Relaxed structures: R-3m Sb(0001) on F-43m ZnS(110)

5 cells of Sb(0001) on 4 of ZnS(110), with [10-10] along [1-10]; the film is strained by +1.3% and −0.8% in the plane and −0.4% along its normal. The learned potential PET-MAD placed the film on the substrate, for up to three pairs of terminations. DFT then relaxed up to 6 Å on each side of the interface, with the rest of the substrate held and the rest of the film rigid, and the same atoms of each slab alone.

The strained slab of R-3m Sb(0001) alone (Sb40), relaxed in r2SCAN+rVV10:
40
Lattice="-7.595 0 0 -3.7975 -10.7409 0 0 0 25.92" pbc="T T F"
Sb -7.666 -8.929 6.529
Sb -3.868 -6.781 6.531
Sb -7.666 -4.633 6.529
Sb -3.869 -2.484 6.529
Sb -7.666 -0.337 6.526
Sb -10.197 -8.926 8.043
Sb -6.4 -6.777 8.043
Sb -2.602 -4.627 8.043
Sb -6.4 -2.48 8.042
Sb -2.601 -0.331 8.042
Sb -5.1 -8.928 10.337
Sb -8.898 -6.779 10.337
Sb -5.1 -4.631 10.336
Sb -1.303 -2.483 10.336
Sb -5.1 -0.335 10.336
Sb -7.63 -8.923 11.84
Sb -3.832 -6.775 11.84
Sb -7.63 -4.627 11.84
Sb -3.832 -2.478 11.84
Sb -7.63 -0.33 11.84
Sb -10.161 -8.923 14.094
Sb -6.364 -6.775 14.094
Sb -2.566 -4.627 14.094
Sb -6.364 -2.478 14.094
Sb -2.566 -0.33 14.094
Sb -5.085 -8.925 15.576
Sb -8.883 -6.777 15.576
Sb -5.085 -4.629 15.576
Sb -1.288 -2.481 15.576
Sb -5.085 -0.332 15.576
Sb -7.588 -8.922 17.894
Sb -3.791 -6.774 17.894
Sb -7.588 -4.625 17.894
Sb -3.791 -2.477 17.894
Sb -7.588 -0.329 17.894
Sb -10.105 -8.924 19.39
Sb -6.307 -6.775 19.39
Sb -2.51 -4.627 19.39
Sb -6.307 -2.479 19.39
Sb -2.51 -0.331 19.39
